Relaxed structures: I-42d CuInS2(110) on P21/m ZrSe3(001)

1 cell of CuInS2(110) on 2 of ZrSe3(001), with [1-1-1] along [1-10]; the film is strained by −2.4% and −3.2% in the plane and +2.8% along its normal. The learned potential PET-MAD placed the film on the substrate, for up to three pairs of terminations. DFT then relaxed up to 6 Å on each side of the interface, with the rest of the substrate held and the rest of the film rigid, and the same atoms of each slab alone.

The interface (12 Cu, 12 In, 24 S, 36 Se and 12 Zr atoms), relaxed in r2SCAN+rVV10:
96
Lattice="3.761 5.4177 0 -3.761 5.4177 0 0 0 64" pbc="T T F"
Se -2.819 5.232 6.925
Se 0.942 5.232 6.925
Se 0.933 2.155 6.95
Se 0.933 7.573 6.95
Zr -0.943 6.396 8.571
Zr 2.818 6.396 8.571
Se -0.94 3.69 9.558
Se -0.94 9.107 9.558
Se -2.822 6.395 10.553
Se 0.939 6.395 10.553
Zr 0.94 3.688 11.539
Zr 0.94 9.106 11.539
Se -0.94 2.49 13.143
Se -0.94 7.907 13.143
Se -0.94 4.844 13.201
Se 2.821 4.844 13.201
Se 0.94 3.41 16.438
Se -2.821 6.474 16.38
Se 0.94 6.474 16.38
Se 0.94 8.828 16.438
Zr -0.94 2.211 18.042
Zr -0.94 7.629 18.042
Se -0.94 4.924 19.014
Se 2.821 4.924 19.014
Se 0.94 2.209 20.03
Se 0.94 7.627 20.03
Zr -2.821 4.922 21.003
Zr 0.94 4.922 21.003
Se -0.94 3.724 22.608
Se -0.94 9.141 22.608
Se -0.94 6.078 22.665
Se 2.821 6.078 22.665
Se 0.94 2.29 25.844
Se 0.94 7.708 25.844
Se -2.821 4.644 25.901
Se 0.94 4.644 25.901
Zr -0.94 3.445 27.506
Zr -0.94 8.863 27.506
Se -0.942 6.143 28.486
Se 2.821 6.159 28.47
Se 0.939 3.454 29.496
Se 0.94 8.872 29.495
Zr -2.844 6.157 30.464
Zr 0.961 6.157 30.46
Se -0.94 7.421 31.932
Se -0.946 2.007 31.96
Se 2.82 5.055 32.203
Se -0.944 5.053 32.252
S 1.038 2.965 34.782
S 0.782 8.251 34.812
In -1.053 4.231 35.016
Cu -0.903 9.5 35.439
S 2.669 5.782 36.816
Cu 0.877 7.232 36.796
In 0.955 1.746 36.895
S -0.827 5.707 36.996
S 1.028 8.42 38.756
Cu -0.956 4.431 38.873
In 2.808 4.454 38.89
S 0.823 3.01 39.022
S -1.062 5.717 40.764
Cu 0.93 1.726 40.884
In 0.929 7.158 40.881
S 2.921 5.72 41.002
S 1.042 3.012 42.76
In -0.951 4.447 42.882
Cu 2.811 4.438 42.879
S 0.818 8.425 43.001
S 2.7 5.717 44.759
In 0.929 1.74 44.877
Cu 0.93 7.144 44.88
S -0.839 5.72 44.998
S 1.042 8.429 46.756
Cu -0.95 4.438 46.875
In 2.81 4.447 46.877
S 0.818 3.008 46.997
S -1.062 5.717 48.755
Cu 0.93 1.726 48.876
In 0.929 7.158 48.873
S 2.921 5.72 48.994
S 1.042 3.012 50.752
In -0.951 4.447 50.873
Cu 2.811 4.438 50.871
S 0.818 8.425 50.992
S 2.712 5.703 52.746
Cu 0.926 7.112 52.844
In 0.915 1.758 52.866
S -0.868 5.709 53.015
S 1.114 8.435 54.697
S 0.796 3.089 54.937
In 2.887 4.415 54.868
Cu -0.976 4.635 55.063
Cu -2.807 6.743 56.245
In 0.753 6.68 56.353
S 2.873 5.673 56.981
S -1.171 5.57 57.12

The strained slab of I-42d CuInS2(110) alone (12 Cu, 12 In and 24 S atoms), relaxed in r2SCAN+rVV10:
48
Lattice="3.761 5.4177 0 -3.761 5.4177 0 0 0 35.84" pbc="T T F"
S 0.69 8.282 6.667
S 0.986 2.958 6.812
In -1.136 3.978 7.413
Cu -0.945 9.451 7.54
Cu 0.901 7.333 8.713
In 0.991 1.706 8.931
S 2.668 5.79 8.86
S -0.769 5.726 9.084
S 1.011 8.418 10.774
Cu -0.96 4.418 10.945
In 2.787 4.458 10.935
S 0.817 2.992 11.052
S -1.068 5.719 12.806
Cu 0.923 1.728 12.927
In 0.923 7.159 12.924
S 2.915 5.721 13.045
S 1.036 3.013 14.802
In -0.958 4.449 14.924
Cu 2.804 4.44 14.922
S 0.811 8.427 15.043
S 2.693 5.719 16.802
In 0.923 1.742 16.919
Cu 0.923 7.146 16.923
S -0.846 5.721 17.041
S 1.036 8.431 18.798
Cu -0.957 4.44 18.917
In 2.803 4.449 18.92
S 0.811 3.009 19.039
S -1.068 5.719 20.797
Cu 0.923 1.728 20.919
In 0.923 7.159 20.915
S 2.915 5.721 21.037
S 1.036 3.013 22.794
In -0.958 4.449 22.916
Cu 2.804 4.44 22.913
S 0.811 8.427 23.035
S 2.706 5.704 24.789
In 0.909 1.759 24.908
Cu 0.92 7.114 24.887
S -0.874 5.71 25.058
S 1.108 8.437 26.74
In 2.88 4.416 26.91
S 0.79 3.091 26.98
Cu -0.982 4.636 27.106
Cu -2.813 6.744 28.288
In 0.747 6.682 28.396
S 2.867 5.675 29.023
S -1.178 5.572 29.163
